Relaxed surfaces of CuHgSeBr (Pmma)

Miller indices refer to the conventional cell with roughly a = 10.2 Å, b = 4.3 Å, c = 9.3 Å. A slab's termination, or an adsorbate's site, needn't be the most stable one. Unless it was free, the lattice is the bulk crystal's, which may come from another functional.

A (001) slab (8 Br, 8 Cu, 8 Hg and 8 Se atoms), relaxed in r2SCAN+rVV10:
32
Lattice="4.2644 0 0 0 9.8828 0 0 0 33.1675" pbc="T T F"
Br 0 2.471 7.002
Cu 0 1.103 8.912
Cu 0 3.838 8.912
Se 2.132 0.043 9.254
Se 2.132 4.898 9.254
Hg 2.132 7.412 9.331
Br 0 2.471 11.305
Hg 2.132 0.112 11.771
Hg 2.132 4.829 11.771
Br 0 7.412 12.203
Se 2.132 4.975 14.272
Se 2.132 9.849 14.272
Cu 0 6.032 14.412
Cu 0 8.792 14.412
Hg 2.132 2.471 14.569
Br 0 7.412 16.428
Br 0 2.471 16.739
Hg 2.132 7.412 18.599
Cu 0 1.091 18.755
Cu 0 3.851 18.755
Se 2.132 0.034 18.896
Se 2.132 4.908 18.896
Br 0 2.471 20.965
Hg 2.132 5.053 21.397
Hg 2.132 9.771 21.397
Br 0 7.412 21.863
Hg 2.132 2.471 23.837
Se 2.132 4.985 23.913
Se 2.132 9.839 23.913
Cu 0 6.045 24.255
Cu 0 8.779 24.255
Br 0 7.412 26.166
